Relaxed crystal structures

NiZn4 (I4/m), relaxed in r2SCAN:
{"group": "I4/m", "cell": {"a": 5.907, "c": 3.68}, "sites": [["Ni", "2a", 0, 0, 0], ["Zn", "8h", 0.2072, 0.3971, 0]]}

Mg4Hg (I4/m), relaxed in r2SCAN:
{"group": "I4/m", "cell": {"a": 6.912, "c": 4.469}, "sites": [["Mg", "8h", 0.1995, 0.3941, 0], ["Hg", "2a", 0, 0, 0]]}

AuZn4 (I4/m), relaxed in r2SCAN:
{"group": "I4/m", "cell": {"a": 6.182, "c": 3.83}, "sites": [["Au", "2a", 0, 0, 0], ["Zn", "8h", 0.1941, 0.4019, 0]]}

Ti4Pb (I4/m), relaxed in r2SCAN:
{"group": "I4/m", "cell": {"a": 6.907, "c": 3.865}, "sites": [["Ti", "8h", 0.1858, 0.3898, 0], ["Pb", "2a", 0, 0, 0]]}

PdZn4 (I4/m), relaxed in r2SCAN:
{"group": "I4/m", "cell": {"a": 6.11, "c": 3.721}, "sites": [["Pd", "2a", 0, 0, 0], ["Zn", "8h", 0.2014, 0.4, 0]]}

IrZn4 (I4/m), relaxed in PBEsol:
{"group": "I4/m", "cell": {"a": 6.042, "c": 3.721}, "sites": [["Ir", "2a", 0, 0, 0], ["Zn", "8h", 0.2052, 0.3954, 0]]}

RuZn4 (I4/m), relaxed in r2SCAN:
{"group": "I4/m", "cell": {"a": 6.282, "c": 3.452}, "sites": [["Ru", "2a", 0, 0, 0], ["Zn", "8h", 0.2028, 0.3959, 0]]}
